Relaxed surfaces of Te4Si3GeSb8Ga8Al8 (P222)

Miller indices refer to the conventional cell with roughly a = 6.0 Å, b = 12.1 Å, c = 12.1 Å. A slab's termination, or an adsorbate's site, needn't be the most stable one. Unless it was free, the lattice is the bulk crystal's, which may come from another functional.

A (011) slab (16 Al, 16 Ga, 2 Ge, 16 Sb, 6 Si and 8 Te atoms), relaxed in r2SCAN+rVV10 with the first 32 atoms held:
64
Lattice="6.0266 0 0 0 17.0543 0 0 0 29.4614" pbc="T T F"
Ga 1.343 6.258 11.437
Al 1.634 10.582 11.42
Si 0 4.265 11.544
Sb 6.008 8.515 11.529
Te 0 12.792 11.544
Sb 6.008 0.015 11.56
Ga 1.343 2.271 11.652
Al 1.634 15.002 11.669
Ga 4.683 4.157 13.538
Te 3.013 6.368 13.648
Ga 4.364 16.914 13.618
Sb 3.013 2.125 13.684
Sb 3.013 10.658 13.678
Si 3.013 14.926 13.679
Al 4.635 8.563 13.794
Al 4.393 12.916 13.755
Ga 1.662 14.864 15.667
Te 0 0 15.808
Sb 0.018 4.248 15.795
Al 1.392 6.513 15.843
Ge 0 8.527 15.808
Al 1.392 10.541 15.773
Sb 0.018 12.806 15.821
Ga 1.662 2.19 15.949
Al 4.635 8.491 17.822
Si 3.013 2.128 17.937
Al 4.393 4.138 17.861
Sb 3.013 6.397 17.938
Sb 3.013 14.93 17.932
Ga 4.364 0.14 17.998
Te 3.013 10.687 17.968
Ga 4.683 12.898 18.078
Ge 5.737 17.044 6.939
Sb 5.75 4.215 7.004
Sb 5.886 12.749 6.972
Te 5.972 8.569 7.221
Al 0.934 1.931 7.726
Ga 1.115 6.254 7.785
Al 0.936 15.07 7.752
Ga 1.313 10.815 7.919
Al 4.456 12.713 9.226
Al 4.718 17.02 9.193
Ga 4.386 8.67 9.448
Sb 3.022 14.944 9.394
Te 3.013 2.15 9.463
Ga 4.745 4.291 9.491
Sb 3.09 6.377 9.452
Si 3.104 10.689 9.453
Sb 0.05 0.004 20.028
Al 1.708 2.1 20.022
Te 0.017 4.258 20.044
Si 0.076 12.765 20.034
Ga 1.368 14.779 19.991
Sb 6.017 8.529 20.103
Al 1.709 6.472 20.292
Ga 1.386 10.762 20.269
Ga 4.309 12.594 21.571
Al 4.077 0.093 21.686
Al 3.923 4.46 21.749
Ga 3.947 8.377 21.737
Te 2.922 14.848 22.255
Sb 2.75 2.179 22.505
Si 2.768 6.43 22.485
Sb 2.833 10.67 22.502

A (011) slab (16 Al, 16 Ga, 2 Ge, 16 Sb, 6 Si and 8 Te atoms), relaxed in r2SCAN+rVV10 with the first 32 atoms held:
64
Lattice="6.0266 0 0 0 17.0543 0 0 0 29.4656" pbc="T T F"
Al 4.635 17.021 11.424
Sb 3.013 6.405 11.534
Si 3.013 10.658 11.539
Al 4.393 12.668 11.463
Sb 3.013 14.927 11.54
Te 3.013 2.162 11.57
Ga 4.364 8.67 11.6
Ga 4.683 4.373 11.68
Al 1.634 10.582 13.549
Ga 1.343 6.258 13.566
Sb 6.008 0.015 13.689
Si 0 4.265 13.674
Sb 6.008 8.515 13.658
Te 0 12.792 13.674
Ga 1.343 2.271 13.781
Al 1.634 15.002 13.798
Ga 4.683 4.157 15.667
Ga 4.364 16.914 15.747
Sb 3.013 2.125 15.813
Te 3.013 6.368 15.777
Sb 3.013 10.658 15.808
Si 3.013 14.926 15.809
Al 4.635 8.563 15.924
Al 4.393 12.916 15.884
Ga 1.662 14.864 17.796
Te 0 0 17.937
Sb 0.018 4.248 17.924
Ge 0 8.527 17.937
Al 1.392 10.541 17.902
Al 1.392 6.513 17.973
Sb 0.018 12.806 17.951
Ga 1.662 2.19 18.078
Sb 2.833 2.113 6.962
Si 2.746 6.37 7.011
Sb 2.728 10.579 6.994
Te 2.967 14.928 7.197
Ga 3.933 8.309 7.696
Al 3.962 4.391 7.752
Ga 4.144 12.59 7.799
Al 4.275 0.145 7.892
Ga 1.722 6.307 9.196
Al 1.469 2.06 9.26
Ge 0.085 0.041 9.443
Sb 0.012 4.276 9.401
Te 0.003 8.517 9.437
Sb 0.099 12.745 9.448
Al 1.407 15.048 9.417
Ga 1.727 10.632 9.496
Si 3.086 2.099 20.034
Al 4.41 4.133 20.02
Sb 3.082 6.424 20.034
Al 4.707 8.549 20.023
Te 3.029 10.69 20.067
Sb 3.008 14.947 20.082
Ga 4.424 0.112 20.223
Ga 4.736 12.931 20.276
Al 1.254 1.956 21.572
Al 1.067 6.543 21.664
Ga 0.952 14.806 21.729
Ga 0.89 10.877 21.798
Te 5.95 4.22 22.269
Sb 5.817 0.007 22.497
Sb 5.747 8.597 22.518
Si 5.769 12.859 22.469

A (102) slab (24 Al, 24 Ga, 3 Ge, 24 Sb, 9 Si and 12 Te atoms), relaxed in r2SCAN+rVV10 with the first 32 atoms held:
96
Lattice="12.0612 0 0 0 17.0487 0 0 0 25.2024" pbc="T T F"
Al 10.586 4.276 11.449
Ga 4.545 8.534 11.402
Ga 10.612 12.778 11.431
Al 4.581 17.046 11.483
Sb 3.018 2.133 11.641
Sb 9.043 2.133 11.641
Sb 3.014 6.397 11.613
Sb 9.047 6.423 11.639
Sb 3.004 10.658 11.641
Sb 9.057 10.658 11.641
Sb 9.047 14.892 11.642
Sb 3.014 14.918 11.668
Al 4.581 4.269 11.799
Al 10.586 17.039 11.832
Ga 10.612 8.537 11.85
Ga 4.545 12.781 11.879
Te 6.031 8.554 13.743
Si 0 -0.002 13.775
Al 1.475 1.941 13.783
Al 7.48 2.291 13.776
Te 0 4.264 13.772
Ge 6.031 4.264 13.772
Al 7.48 6.237 13.767
Al 1.475 6.586 13.76
Si 0 8.529 13.769
Ga 1.449 10.447 13.761
Ga 7.516 10.895 13.765
Te 0 12.788 13.772
Si 6.031 12.788 13.772
Ga 7.516 14.681 13.779
Ga 1.449 15.129 13.782
Te 6.031 17.022 13.8
Sb 2.847 2.057 7.086
Sb 8.908 2.243 7.105
Sb 8.903 6.316 7.127
Sb 2.844 6.499 7.122
Sb 2.843 10.568 7.133
Sb 8.856 10.712 7.119
Sb 8.866 14.838 7.097
Sb 2.843 14.973 7.1
Ga 3.961 4.272 7.823
Al 9.986 0.004 7.865
Ga 10.039 8.528 7.853
Al 3.999 12.778 7.879
Ga 10.325 4.277 8.006
Ga 4.275 8.532 7.991
Al 10.274 12.778 7.982
Al 4.249 17.038 7.986
Al 7.554 1.982 9.409
Al 1.531 2.307 9.414
Ga 1.5 6.197 9.426
Ga 7.573 6.635 9.43
Ga 7.565 10.424 9.446
Ga 1.515 10.88 9.438
Al 1.543 14.725 9.43
Al 7.542 15.066 9.421
Ge 6.1 0.003 9.546
Si 0.063 4.263 9.548
Te 6.062 4.294 9.514
Si 6.078 8.526 9.541
Si 0.052 12.79 9.544
Te 0.026 17.04 9.538
Te 0.036 8.539 9.552
Te 6.055 12.758 9.57
Al 10.611 8.543 15.731
Ga 4.577 12.794 15.681
Ga 10.641 17.034 15.704
Al 4.61 4.261 15.766
Sb 3.051 2.123 15.933
Sb 9.105 2.122 15.892
Sb 3.063 6.413 15.905
Sb 9.073 6.394 15.914
Sb 3.059 10.65 15.879
Sb 9.063 10.683 15.918
Sb 3.043 14.92 15.905
Sb 9.099 14.904 15.898
Al 10.653 4.27 16.237
Al 4.667 8.536 16.195
Ga 10.658 12.78 16.244
Ga 4.588 17.038 16.283
Ga 7.109 1.805 17.545
Al 1.023 6.131 17.531
Al 1.043 10.938 17.535
Ga 7.094 15.217 17.541
Ga 1.021 2.418 17.557
Al 7.041 6.661 17.571
Al 7.024 10.422 17.568
Ga 1.039 14.622 17.562
Te 5.952 4.236 18.104
Te 11.953 8.54 18.083
Te 5.899 12.821 18.06
Te 11.952 17.04 18.075
Si 11.81 4.258 18.387
Ge 5.728 8.536 18.444
Si 11.794 12.796 18.385
Si 5.788 17.04 18.395

A (120) slab (24 Al, 24 Ga, 3 Ge, 24 Sb, 9 Si and 12 Te atoms), relaxed in r2SCAN+rVV10 with the first 32 atoms held:
96
Lattice="12.0573 0 0 0 17.0515 0 0 0 25.2197" pbc="T T F"
Al 4.63 12.827 11.411
Ga 10.724 12.887 11.403
Al 4.378 0.112 11.467
Ga 10.409 0.15 11.465
Si 3.01 2.13 11.534
Si 9.047 2.13 11.534
Sb 2.994 6.405 11.52
Sb 9.063 6.379 11.546
Te 2.974 10.656 11.534
Te 9.083 10.656 11.534
Sb 2.994 14.907 11.548
Sb 9.063 14.933 11.522
Al 4.378 4.149 11.601
Ga 10.409 4.11 11.603
Ga 10.724 8.424 11.665
Al 4.63 8.484 11.657
Ga 1.648 2.2 13.514
Al 7.679 2.198 13.552
Ga 1.333 6.525 13.565
Al 7.427 6.517 13.625
Te 0 0 13.665
Te 6.029 0 13.665
Sb 0 4.255 13.658
Sb 6.029 4.265 13.667
Si 0 8.526 13.665
Ge 6.029 8.526 13.665
Al 7.427 10.534 13.705
Sb 0 12.796 13.673
Sb 6.029 12.786 13.663
Ga 1.333 10.526 13.766
Ga 1.648 14.851 13.817
Al 7.679 14.853 13.778
Sb 2.714 2.196 6.979
Sb 8.797 2.198 6.967
Si 2.737 6.43 6.967
Si 8.817 6.42 7.017
Sb 2.816 10.685 6.954
Sb 8.888 10.661 6.973
Te 2.908 14.888 7.209
Te 9.016 14.881 7.203
Al 3.922 4.472 7.678
Ga 9.975 4.472 7.728
Al 3.952 8.394 7.722
Al 4.085 0.137 7.78
Ga 10.171 0.165 7.795
Ga 9.99 8.376 7.762
Ga 10.344 12.593 7.905
Al 4.266 12.65 7.887
Ga 1.735 6.481 9.159
Al 7.736 6.468 9.209
Ga 1.388 10.753 9.194
Al 7.488 10.735 9.256
Sb 6.096 0.024 9.425
Al 7.742 2.13 9.45
Te 0.018 4.264 9.435
Te 6.034 4.27 9.411
Sb 0.007 8.516 9.386
Sb 6.028 8.522 9.378
Si 0.077 12.754 9.446
Ge 6.11 12.757 9.431
Al 7.45 14.794 9.405
Sb 0.08 0.031 9.465
Ga 1.729 2.129 9.488
Ga 1.344 14.782 9.483
Ga 10.772 8.55 15.713
Ga 10.418 12.944 15.743
Si 3.1 14.953 15.748
Sb 9.048 2.11 15.834
Sb 3.022 2.152 15.788
Te 3.009 6.389 15.762
Te 9.07 6.382 15.794
Al 4.719 8.501 15.76
Sb 3.076 10.615 15.762
Sb 9.129 10.648 15.753
Al 4.403 12.905 15.771
Si 9.118 14.95 15.767
Ga 10.781 4.132 15.997
Al 4.72 4.22 16.025
Ga 10.462 16.933 15.963
Al 4.446 16.977 15.978
Ga 1.303 15.1 17.274
Al 7.292 15.069 17.315
Ga 0.959 2.247 17.433
Ga 1.094 10.521 17.419
Al 7.121 10.501 17.395
Al 6.963 2.279 17.477
Ga 0.902 6.184 17.513
Al 6.963 6.191 17.495
Te 5.96 12.815 18.011
Te 11.995 12.845 17.971
Si 11.813 4.199 18.184
Sb 11.767 8.47 18.205
Sb 5.852 17.027 18.25
Sb 11.889 17.025 18.208
Ge 5.74 4.25 18.284
Sb 5.769 8.462 18.251

A (120) slab (48 Al, 48 Ga, 6 Ge, 48 Sb, 18 Si and 24 Te atoms), relaxed in r2SCAN+rVV10:
192
Lattice="17.0515 0 0 0 24.1145 0 0 0 27.3715" pbc="T T F"
Ge 0.037 6.136 6.95
Sb 4.293 6.134 6.96
Sb 12.843 6.265 6.965
Sb 4.32 12.151 7.021
Sb 12.817 12.302 7.021
Si 0.062 12.24 7.055
Te 8.513 6.037 7.246
Te 8.464 12.033 7.282
Ga 15.099 11.17 7.72
Al 2.04 4.986 7.813
Al 15.08 5.052 7.765
Ga 10.804 10.928 7.839
Ga 2.019 11.072 7.775
Al 10.835 4.946 7.891
Al 6.253 4.778 7.96
Ga 6.231 10.692 7.983
Ga 0.03 0.769 8.705
Al 0.033 7.292 9.148
Ga 0.156 13.502 9.143
Sb 2.192 15.25 9.079
Sb 10.69 15.212 9.059
Sb 10.696 21.212 9.072
Si 6.409 21.337 9.101
Al 4.334 7.554 9.24
Sb 2.159 21.33 9.152
Sb 1.996 2.805 9.342
Ga 4.24 13.603 9.261
Te 14.9 15.033 9.254
Te 14.969 2.899 9.435
Sb 2.107 8.97 9.395
Te 14.924 8.987 9.44
Ga 8.569 13.735 9.446
Te 14.893 21.119 9.361
Si 6.383 2.929 9.495
Sb 10.642 2.854 9.456
Al 12.8 7.325 9.464
Al 8.419 7.621 9.493
Si 6.356 8.888 9.506
Sb 10.693 8.953 9.52
Ga 12.669 13.48 9.486
Al 8.379 20.128 9.848
Al 4.443 20.154 9.83
Ga 4.311 1.86 9.902
Si 6.372 14.606 9.882
Ga 8.345 1.73 9.989
Al 12.669 19.752 10.03
Al 0.125 19.914 9.956
Ga 12.808 1.536 10.08
Al 10.72 16.534 11.328
Ga 6.452 22.249 11.323
Ga 10.815 22.608 11.312
Sb 0.046 0.004 11.439
Sb 0.037 12.044 11.423
Si 12.788 12.025 11.436
Al 14.795 16.515 11.428
Te 4.203 5.922 11.511
Sb 0.013 5.961 11.489
Ge 12.778 5.953 11.517
Ga 6.429 10.319 11.456
Ga 10.801 10.674 11.546
Sb 8.496 11.991 11.527
Al 2.113 16.201 11.524
Al 6.449 16.456 11.483
Sb 8.544 18.06 11.516
Al 6.417 4.338 11.56
Al 10.778 4.547 11.628
Al 14.805 4.578 11.619
Sb 8.524 5.949 11.565
Ga 14.811 10.716 11.614
Te 4.242 11.946 11.559
Sb 0.024 17.895 11.594
Ge 12.76 17.886 11.551
Te 4.233 18.019 11.555
Te 4.268 23.997 11.649
Al 2.013 4.208 11.657
Ga 2.014 10.296 11.704
Ga 1.991 22.351 11.662
Ga 14.927 22.686 11.658
Sb 8.539 23.923 11.677
Si 12.83 23.89 11.652
Al 12.845 7.354 13.544
Ga 12.894 13.318 13.451
Ga 0.178 13.608 13.517
Al 12.82 19.368 13.523
Ga 12.889 1.258 13.583
Ga 0.173 1.495 13.602
Al 0.103 7.588 13.581
Te 10.641 14.949 13.609
Si 2.151 14.973 13.646
Sb 14.954 14.968 13.601
Te 10.662 21.048 13.632
Si 2.109 2.916 13.725
Sb 14.958 2.887 13.674
Al 4.117 7.548 13.714
Sb 6.391 8.931 13.696
Si 2.118 8.955 13.707
Te 10.649 8.991 13.739
Sb 14.916 9.022 13.657
Sb 6.353 14.945 13.698
Al 0.143 19.605 13.657
Si 2.142 21.012 13.664
Sb 14.921 20.988 13.675
Sb 6.395 21.079 13.715
Sb 6.358 2.911 13.771
Te 10.671 2.892 13.762
Al 8.491 7.311 13.848
Ga 8.423 13.315 13.789
Ga 4.087 13.552 13.77
Al 8.467 19.411 13.828
Al 4.157 19.645 13.79
Ga 8.417 1.26 13.92
Ga 4.082 1.551 13.855
Ga 2.269 10.294 15.71
Ga 6.384 10.629 15.713
Si 8.481 11.833 15.719
Sb 12.773 11.866 15.694
Te 17.044 11.94 15.722
Al 2.247 16.265 15.715
Al 10.534 16.604 15.743
Ga 2.246 22.353 15.668
Al 2.147 4.144 15.848
Sb 4.236 5.837 15.777
Ge 8.551 5.829 15.821
Te 0.027 5.962 15.817
Al 14.895 16.395 15.811
Al 6.506 16.636 15.752
Sb 12.787 18.006 15.807
Ga 10.511 22.731 15.826
Ga 6.501 22.773 15.758
Te 0.018 24.004 15.813
Sb 12.815 24.048 15.845
Al 14.863 4.399 15.888
Al 6.516 4.458 15.943
Sb 12.767 6.003 15.855
Sb 4.214 12.061 15.933
Te 0.057 17.979 15.86
Sb 4.247 18.019 15.882
Ge 8.534 18.01 15.854
Ga 14.883 22.377 15.916
Sb 4.224 24.101 15.948
Si 8.524 24.083 15.935
Al 10.592 4.477 16.044
Ga 14.86 10.192 16.049
Ga 10.496 10.551 16.059
Al 8.642 7.695 17.341
Ga 8.503 13.593 17.291
Al 4.135 7.857 17.416
Ga 12.967 13.788 17.383
Si 14.94 2.549 17.49
Al 12.932 8.071 17.524
Al 16.869 8.097 17.541
Ga 17.001 13.918 17.469
Ga 8.643 1.423 17.886
Ga 12.743 1.678 17.925
Sb 10.67 14.911 17.916
Te 6.343 14.956 17.937
Si 14.929 14.986 17.876
Al 8.512 19.382 17.908
Al 12.893 19.679 17.879
Si 14.956 20.945 17.866
Te 6.388 21.044 17.931
Sb 10.618 21.01 17.852
Te 6.418 9.062 18.011
Sb 2.264 14.862 18.03
Sb 2.153 21.027 17.976
Ga 0.02 1.546 18.111
Te 6.411 2.976 18.118
Al 16.977 19.612 18.132
Ga 4.104 1.445 18.229
Sb 2.101 9.273 18.219
Al 4.227 19.35 18.224
Sb 2.068 3.193 18.292
Sb 10.621 3.155 18.313
Sb 10.616 9.155 18.299
Si 14.903 9.28 18.271
Ga 4.23 12.826 18.666
Al 15.059 16.835 19.412
Ga 15.081 22.75 19.388
Al 10.477 17.003 19.481
Ga 10.508 22.985 19.533
Al 2.22 17.044 19.559
Al 6.231 17.109 19.607
Ga 2.241 23.13 19.596
Ga 6.212 23.227 19.652
Te 12.798 18.094 20.125
Te 12.847 24.09 20.089
Si 4.198 0.183 20.316
Sb 16.991 0.094 20.35
Sb 8.495 0.245 20.351
Ge 4.223 18.193 20.421
Sb 17.019 18.192 20.412
Sb 8.469 18.323 20.406

A (102) slab (48 Al, 48 Ga, 6 Ge, 48 Sb, 18 Si and 24 Te atoms), relaxed in r2SCAN+rVV10:
192
Lattice="17.0487 0 0 0 24.1223 0 0 0 27.1234" pbc="T T F"
Ge 16.977 6.273 6.717
Si 8.591 6.232 6.827
Si 4.289 12.317 6.802
Si 12.75 12.314 6.829
Te 4.282 6.093 7.09
Te 17.017 12.161 7.136
Te 12.747 6.036 7.191
Te 8.547 12.136 7.178
Al 1.846 5.074 7.608
Al 15.168 4.934 7.714
Ga 6.71 5.019 7.651
Ga 10.956 11.004 7.696
Al 14.625 11.04 7.704
Al 2.395 11.087 7.684
Ga 6.107 11.053 7.673
Ga 10.334 4.866 7.767
Ga 12.799 0.762 8.601
Al 17.039 7.406 8.94
Ga 8.535 7.481 8.916
Al 4.278 13.602 8.894
Ga 12.784 13.564 8.91
Sb 6.517 15.233 8.956
Sb 10.587 15.249 8.979
Sb 2.076 15.253 8.952
Sb 14.914 15.281 8.984
Sb 2.173 21.127 8.976
Sb 6.335 21.138 8.971
Sb 10.767 21.183 9.05
Sb 14.824 21.174 9.053
Sb 14.748 2.817 9.22
Sb 2.028 2.949 9.219
Sb 10.833 2.795 9.269
Sb 6.532 2.918 9.261
Sb 2.115 8.998 9.277
Sb 6.403 9.002 9.298
Sb 10.671 8.979 9.342
Sb 14.903 8.971 9.317
Al 4.262 7.445 9.45
Ga 12.784 7.403 9.534
Ga 8.551 13.505 9.547
Al 17.026 13.575 9.479
Al 4.267 1.82 9.803
Ga 8.555 20.037 9.769
Al 17.02 19.982 9.809
Al 16.925 1.581 9.911
Al 4.256 19.759 9.911
Ga 8.677 1.54 9.955
Ga 12.793 19.752 9.954
Te 8.575 5.968 11.342
Te 16.997 5.98 11.344
Te 4.262 12.045 11.334
Al 2.287 16.44 11.289
Al 6.249 16.447 11.274
Ga 10.913 16.422 11.294
Ga 14.655 16.411 11.329
Al 1.901 22.423 11.288
Al 6.596 22.447 11.282
Ga 10.909 4.4 11.438
Ga 14.668 4.392 11.412
Ge 4.263 5.945 11.39
Si 12.79 5.919 11.42
Si 8.541 12.005 11.423
Te 12.786 12.032 11.36
Si 17.033 12.035 11.386
Ga 10.562 22.532 11.36
Ga 15.033 22.516 11.36
Te 12.797 24.071 11.419
Al 2.244 4.544 11.483
Al 6.275 4.535 11.49
Al 6.57 10.549 11.472
Al 1.936 10.551 11.452
Ga 10.469 10.551 11.486
Ga 15.128 10.552 11.462
Ge 4.265 17.915 11.481
Te 17.013 17.941 11.508
Te 8.561 17.961 11.481
Si 12.787 17.953 11.52
Si 8.555 23.907 11.528
Si 17.018 23.912 11.501
Te 4.247 23.954 11.486
Ga 12.807 7.405 13.311
Al 8.548 13.484 13.339
Al 8.545 1.334 13.444
Ga 17.026 1.295 13.401
Al 4.252 7.399 13.371
Ga 17.033 13.385 13.356
Al 4.257 19.4 13.436
Ga 12.792 19.449 13.407
Sb 2.104 14.967 13.521
Sb 6.375 14.989 13.531
Sb 10.719 14.988 13.547
Sb 14.912 14.959 13.548
Sb 2.127 21.004 13.542
Sb 6.382 21.017 13.529
Sb 10.671 21.029 13.547
Sb 2.069 2.927 13.576
Sb 6.413 2.928 13.592
Sb 10.684 2.906 13.603
Sb 14.925 2.897 13.576
Sb 10.661 8.943 13.582
Sb 2.117 8.968 13.576
Sb 6.406 8.956 13.594
Sb 14.925 8.965 13.567
Sb 14.911 21.026 13.557
Al 8.531 7.339 13.687
Ga 17.044 7.388 13.717
Al 4.243 13.395 13.679
Ga 12.81 13.357 13.722
Ga 12.804 1.324 13.767
Al 4.24 1.423 13.784
Al 8.536 19.46 13.753
Ga 17.029 19.466 13.812
Si 0.001 5.891 15.604
Te 4.227 5.9 15.642
Ge 8.523 5.854 15.642
Te 12.824 5.88 15.615
Si 4.233 11.846 15.596
Te 8.541 11.892 15.638
Si 12.819 11.851 15.622
Al 6.513 16.596 15.633
Al 10.544 16.605 15.641
Ga 2.319 22.612 15.637
Te 17.04 12.009 15.704
Ga 1.878 16.462 15.686
Ga 15.168 16.453 15.711
Ge 8.525 18.007 15.734
Si 17.047 17.98 15.704
Al 6.218 22.61 15.651
Al 10.852 22.612 15.671
Ga 14.709 22.613 15.662
Si 4.247 24.066 15.7
Si 12.804 24.096 15.737
Ga 15.182 4.35 15.794
Ga 1.875 4.361 15.83
Al 6.539 4.386 15.849
Al 10.501 4.379 15.834
Al 6.192 10.386 15.841
Al 10.887 10.361 15.835
Ga 2.226 10.471 15.763
Ga 14.804 10.455 15.763
Te 4.213 18.029 15.781
Te 12.84 18.041 15.78
Te 0.002 24.093 15.764
Te 8.526 24.106 15.789
Al 8.532 7.697 17.212
Ga 17.044 7.691 17.17
Ga 4.111 13.601 17.168
Al 12.912 13.642 17.213
Al 12.816 7.921 17.314
Al 8.521 13.881 17.32
Ga 4.233 7.976 17.355
Ga 4.237 1.444 17.577
Al 12.811 1.514 17.644
Ga 0.004 19.464 17.589
Al 8.526 19.506 17.673
Sb 2.117 21.04 17.782
Sb 14.934 21.032 17.806
Sb 6.385 21.064 17.826
Sb 10.672 21.059 17.847
Sb 1.955 14.856 17.855
Sb 15.089 14.878 17.903
Sb 6.256 14.979 17.862
Sb 10.76 15.011 17.904
Sb 2.201 3.187 18.144
Sb 14.923 3.22 18.139
Sb 2.021 9.122 18.073
Sb 10.615 9.066 18.147
Sb 15.013 9.113 18.071
Ga 0.004 1.502 18.214
Al 8.51 1.54 18.23
Sb 6.271 3.172 18.168
Sb 10.712 3.192 18.171
Sb 6.453 9.077 18.152
Ga 4.253 19.542 18.207
Al 12.798 19.468 18.184
Ga 17.038 12.823 18.522
Ga 2.454 16.927 19.357
Al 14.668 16.995 19.409
Ga 1.832 23.065 19.427
Ga 6.681 23.114 19.45
Al 10.393 23.148 19.44
Al 15.211 23.101 19.42
Ga 6.078 17.08 19.473
Al 10.942 17.136 19.515
Te 4.241 0.074 19.945
Te 0.041 18.098 19.932
Te 12.819 0.1 19.988
Te 8.505 18.154 20.034
Si 0.038 0.253 20.294
Si 8.499 0.256 20.321
Si 4.197 18.293 20.297
Ge 12.859 18.334 20.406
